Relaxed structures from a DFT study of CN adsorbed on Ru(0001) precovered with 3.9 CN per nm²

They can include metastable forms and reference structures, such as a clean host or a free molecule. Learned potentials proposed many of the starting structures, and made any amorphous part.

A slab (C5N5Ru64), relaxed in rev-vdW-DF2 with the first 32 atoms held:
74
Lattice="10.8425 0 0 -5.4212 9.3898 0 0 0 22.5" pbc="T T F"
Ru 0 1.565 6
Ru 2.711 1.565 6
Ru 5.421 1.565 6
Ru 8.132 1.565 6
Ru -1.355 3.912 6
Ru 1.355 3.912 6
Ru 4.066 3.912 6
Ru 6.777 3.912 6
Ru -2.711 6.26 6
Ru 0 6.26 6
Ru 2.711 6.26 6
Ru 5.421 6.26 6
Ru -4.066 8.607 6
Ru -1.355 8.607 6
Ru 1.355 8.607 6
Ru 4.066 8.607 6
Ru 1.355 0.783 8.138
Ru 4.066 0.783 8.138
Ru 6.777 0.783 8.138
Ru 9.487 0.783 8.138
Ru 0 3.13 8.138
Ru 2.711 3.13 8.138
Ru 5.421 3.13 8.138
Ru 8.132 3.13 8.138
Ru -1.355 5.477 8.138
Ru 1.355 5.477 8.138
Ru 4.066 5.477 8.138
Ru 6.777 5.477 8.138
Ru -2.711 7.825 8.138
Ru 0 7.825 8.138
Ru 2.711 7.825 8.138
Ru 5.421 7.825 8.138
Ru 4.077 3.904 10.231
Ru 0.012 1.579 10.261
Ru 2.71 1.563 10.266
Ru 5.434 1.552 10.263
Ru 8.14 1.56 10.252
Ru -1.354 3.915 10.273
Ru 1.371 3.921 10.268
Ru 6.786 3.93 10.279
Ru 2.733 6.249 10.288
Ru 5.409 6.246 10.288
Ru -2.7 6.259 10.269
Ru 0.003 6.268 10.255
Ru -4.066 8.611 10.257
Ru -1.346 8.613 10.281
Ru 1.353 8.61 10.272
Ru 4.075 8.601 10.262
Ru 4.084 0.791 12.332
Ru 6.756 0.794 12.348
Ru 9.51 0.787 12.343
Ru 0.038 3.128 12.313
Ru 2.678 3.081 12.333
Ru 5.445 3.114 12.315
Ru 8.111 3.143 12.35
Ru -1.37 5.444 12.349
Ru 1.32 5.451 12.337
Ru 6.822 5.479 12.327
Ru -2.719 7.813 12.335
Ru 2.731 7.849 12.336
Ru 5.448 7.822 12.345
Ru 1.347 0.814 12.367
Ru -0.003 7.868 12.374
Ru 4.067 5.505 12.577
C 4.1 3.913 13.744
C 8.366 1.452 13.809
C -0.038 6.503 13.802
C -4.038 8.875 13.833
C 3.548 6.738 14.025
N 3.958 2.767 14.204
N -0.012 5.342 14.233
N 7.361 1.979 14.286
N -4.002 7.719 14.259
N 3.061 7.599 14.702

A slab (C5N5Ru64), relaxed in rev-vdW-DF2 with the first 32 atoms held:
74
Lattice="10.8425 0 0 -5.4212 9.3898 0 0 0 22.5" pbc="T T F"
Ru 0 1.565 6
Ru 2.711 1.565 6
Ru 5.421 1.565 6
Ru 8.132 1.565 6
Ru -1.355 3.912 6
Ru 1.355 3.912 6
Ru 4.066 3.912 6
Ru 6.777 3.912 6
Ru -2.711 6.26 6
Ru 0 6.26 6
Ru 2.711 6.26 6
Ru 5.421 6.26 6
Ru -4.066 8.607 6
Ru -1.355 8.607 6
Ru 1.355 8.607 6
Ru 4.066 8.607 6
Ru 1.355 0.783 8.138
Ru 4.066 0.783 8.138
Ru 6.777 0.783 8.138
Ru 9.487 0.783 8.138
Ru 0 3.13 8.138
Ru 2.711 3.13 8.138
Ru 5.421 3.13 8.138
Ru 8.132 3.13 8.138
Ru -1.355 5.477 8.138
Ru 1.355 5.477 8.138
Ru 4.066 5.477 8.138
Ru 6.777 5.477 8.138
Ru -2.711 7.825 8.138
Ru 0 7.825 8.138
Ru 2.711 7.825 8.138
Ru 5.421 7.825 8.138
Ru 8.126 1.571 10.242
Ru -2.715 6.268 10.249
Ru 0.002 1.554 10.272
Ru 2.716 1.574 10.275
Ru 5.422 1.561 10.262
Ru -1.345 3.909 10.277
Ru 1.362 3.894 10.268
Ru 4.069 3.904 10.267
Ru 6.788 3.92 10.259
Ru 0.006 6.26 10.268
Ru 2.721 6.265 10.258
Ru 5.425 6.25 10.275
Ru -4.048 8.598 10.264
Ru -1.352 8.607 10.261
Ru 1.368 8.613 10.282
Ru 4.063 8.607 10.274
Ru 1.369 0.742 12.341
Ru 6.808 0.771 12.315
Ru 0.032 3.111 12.346
Ru 2.741 3.111 12.324
Ru 5.415 3.087 12.34
Ru 8.126 3.087 12.344
Ru 4.055 5.449 12.335
Ru 1.388 5.454 12.319
Ru 0 7.815 12.347
Ru 5.487 7.828 12.339
Ru 4.071 0.816 12.363
Ru 9.468 0.767 12.351
Ru -1.33 5.448 12.353
Ru 6.783 5.491 12.364
Ru -2.676 7.781 12.358
Ru 2.704 7.841 12.382
C 6.738 4.141 13.806
C 2.721 6.49 13.829
C -1.325 8.892 13.829
C 10.582 0.146 13.853
C -0.73 4.427 13.967
N 6.74 2.977 14.223
N 2.757 5.33 14.246
N -1.333 7.758 14.303
N -4.696 8.97 14.307
N -0.215 3.544 14.601

A slab (C5N5Ru64), relaxed in rev-vdW-DF2 with the first 32 atoms held:
74
Lattice="10.8425 0 0 -5.4212 9.3898 0 0 0 22.5" pbc="T T F"
Ru 0 1.565 6
Ru 2.711 1.565 6
Ru 5.421 1.565 6
Ru 8.132 1.565 6
Ru -1.355 3.912 6
Ru 1.355 3.912 6
Ru 4.066 3.912 6
Ru 6.777 3.912 6
Ru -2.711 6.26 6
Ru 0 6.26 6
Ru 2.711 6.26 6
Ru 5.421 6.26 6
Ru -4.066 8.607 6
Ru -1.355 8.607 6
Ru 1.355 8.607 6
Ru 4.066 8.607 6
Ru 1.355 0.783 8.138
Ru 4.066 0.783 8.138
Ru 6.777 0.783 8.138
Ru 9.487 0.783 8.138
Ru 0 3.13 8.138
Ru 2.711 3.13 8.138
Ru 5.421 3.13 8.138
Ru 8.132 3.13 8.138
Ru -1.355 5.477 8.138
Ru 1.355 5.477 8.138
Ru 4.066 5.477 8.138
Ru 6.777 5.477 8.138
Ru -2.711 7.825 8.138
Ru 0 7.825 8.138
Ru 2.711 7.825 8.138
Ru 5.421 7.825 8.138
Ru -1.34 3.918 10.239
Ru -0.009 1.571 10.265
Ru 2.717 1.563 10.272
Ru 5.412 1.563 10.255
Ru 8.14 1.574 10.271
Ru 1.363 3.918 10.259
Ru 4.066 3.921 10.279
Ru 6.787 3.91 10.27
Ru -2.719 6.262 10.262
Ru -0.001 6.268 10.282
Ru 2.708 6.259 10.265
Ru 5.434 6.255 10.277
Ru -4.061 8.614 10.281
Ru -1.359 8.608 10.269
Ru 1.361 8.597 10.278
Ru 4.066 8.61 10.259
Ru 1.348 0.797 12.313
Ru 6.746 0.794 12.319
Ru -0.007 3.097 12.342
Ru 5.402 3.095 12.336
Ru 8.172 3.1 12.349
Ru -1.374 5.431 12.333
Ru 4.08 5.471 12.317
Ru 6.739 5.465 12.347
Ru 2.717 7.778 12.348
Ru 5.401 7.801 12.343
Ru 4.048 0.808 12.35
Ru 9.492 0.787 12.372
Ru 2.707 3.104 12.353
Ru 1.349 5.501 12.371
Ru 0.063 7.82 12.355
Ru -2.754 7.841 12.494
C 1.354 4.146 13.808
C -2.802 6.344 13.801
C -1.402 8.625 13.778
C 4.061 8.834 13.823
C 7.025 2.501 13.852
N 1.306 2.981 14.228
N 5.994 2.071 14.339
N 4.036 7.674 14.251
N -2.372 5.377 14.414
N -0.388 8.433 14.441

A slab (C5N5Ru64), relaxed in rev-vdW-DF2 with the first 32 atoms held:
74
Lattice="10.8425 0 0 -5.4212 9.3898 0 0 0 22.5" pbc="T T F"
Ru 0 1.565 6
Ru 2.711 1.565 6
Ru 5.421 1.565 6
Ru 8.132 1.565 6
Ru -1.355 3.912 6
Ru 1.355 3.912 6
Ru 4.066 3.912 6
Ru 6.777 3.912 6
Ru -2.711 6.26 6
Ru 0 6.26 6
Ru 2.711 6.26 6
Ru 5.421 6.26 6
Ru -4.066 8.607 6
Ru -1.355 8.607 6
Ru 1.355 8.607 6
Ru 4.066 8.607 6
Ru 1.355 0.783 8.138
Ru 4.066 0.783 8.138
Ru 6.777 0.783 8.138
Ru 9.487 0.783 8.138
Ru 0 3.13 8.138
Ru 2.711 3.13 8.138
Ru 5.421 3.13 8.138
Ru 8.132 3.13 8.138
Ru -1.355 5.477 8.138
Ru 1.355 5.477 8.138
Ru 4.066 5.477 8.138
Ru 6.777 5.477 8.138
Ru -2.711 7.825 8.138
Ru 0 7.825 8.138
Ru 2.711 7.825 8.138
Ru 5.421 7.825 8.138
Ru 8.137 1.538 10.252
Ru -0.003 1.56 10.275
Ru 2.709 1.577 10.268
Ru 5.439 1.571 10.269
Ru -1.347 3.895 10.276
Ru 1.353 3.917 10.272
Ru 4.074 3.92 10.267
Ru 6.782 3.899 10.268
Ru -2.7 6.268 10.261
Ru 0.001 6.263 10.274
Ru 2.727 6.266 10.252
Ru 5.422 6.254 10.274
Ru -4.051 8.601 10.262
Ru -1.351 8.606 10.272
Ru 1.352 8.594 10.261
Ru 4.073 8.59 10.275
Ru 1.337 0.803 12.329
Ru 4.074 0.8 12.305
Ru 6.801 0.792 12.342
Ru 9.483 0.784 12.319
Ru 0.012 3.109 12.348
Ru 2.712 3.108 12.344
Ru 5.429 3.087 12.348
Ru 8.116 3.112 12.34
Ru -1.398 5.521 12.342
Ru 6.814 5.495 12.331
Ru 5.405 7.832 12.346
Ru 1.344 5.468 12.359
Ru 4.068 5.526 12.373
Ru -2.687 7.835 12.38
Ru -0.032 7.821 12.376
Ru 2.731 7.821 12.354
C 4.114 4.146 13.792
C 1.157 8.493 13.806
C -3.887 8.556 13.797
C 8.094 4.364 13.863
C 0.807 4.427 13.973
N 4.109 2.983 14.221
N -4.921 9.082 14.226
N 2.174 9.066 14.222
N -2.73 5.482 14.35
N 0.341 3.507 14.595

A slab (C5N5Ru64), relaxed in rev-vdW-DF2 with the first 32 atoms held:
74
Lattice="10.8425 0 0 -5.4212 9.3898 0 0 0 22.5" pbc="T T F"
Ru 0 1.565 6
Ru 2.711 1.565 6
Ru 5.421 1.565 6
Ru 8.132 1.565 6
Ru -1.355 3.912 6
Ru 1.355 3.912 6
Ru 4.066 3.912 6
Ru 6.777 3.912 6
Ru -2.711 6.26 6
Ru 0 6.26 6
Ru 2.711 6.26 6
Ru 5.421 6.26 6
Ru -4.066 8.607 6
Ru -1.355 8.607 6
Ru 1.355 8.607 6
Ru 4.066 8.607 6
Ru 1.355 0.783 8.138
Ru 4.066 0.783 8.138
Ru 6.777 0.783 8.138
Ru 9.487 0.783 8.138
Ru 0 3.13 8.138
Ru 2.711 3.13 8.138
Ru 5.421 3.13 8.138
Ru 8.132 3.13 8.138
Ru -1.355 5.477 8.138
Ru 1.355 5.477 8.138
Ru 4.066 5.477 8.138
Ru 6.777 5.477 8.138
Ru -2.711 7.825 8.138
Ru 0 7.825 8.138
Ru 2.711 7.825 8.138
Ru 5.421 7.825 8.138
Ru 4.067 8.599 10.226
Ru 0.007 1.552 10.281
Ru 2.726 1.558 10.252
Ru 5.429 1.556 10.272
Ru 8.14 1.566 10.268
Ru -1.343 3.903 10.275
Ru 1.37 3.911 10.273
Ru 4.068 3.912 10.275
Ru 6.783 3.921 10.262
Ru 2.726 6.25 10.278
Ru -2.708 6.257 10.263
Ru 0.01 6.26 10.251
Ru 5.422 6.274 10.29
Ru -4.079 8.586 10.289
Ru -1.339 8.608 10.265
Ru 1.355 8.607 10.265
Ru 1.362 0.82 12.337
Ru 6.766 0.765 12.334
Ru 9.472 0.803 12.325
Ru -0.013 3.11 12.316
Ru 2.713 3.142 12.348
Ru 5.432 3.11 12.337
Ru 8.139 3.099 12.336
Ru -1.332 5.447 12.325
Ru 4.02 5.437 12.333
Ru -2.688 7.798 12.335
Ru 2.699 7.812 12.32
Ru 4.101 0.759 12.367
Ru 1.373 5.455 12.356
Ru 6.787 5.459 12.369
Ru 0.007 7.85 12.36
Ru 5.447 7.787 12.577
C 2.946 1.464 13.811
C 6.795 4.09 13.818
C 0.02 6.494 13.805
C 4.077 8.568 13.758
C -4.061 7.597 14.017
N 1.929 2.013 14.249
N 6.809 2.931 14.242
N -0.024 5.334 14.231
N 3.137 9.215 14.24
N -3.071 7.623 14.694
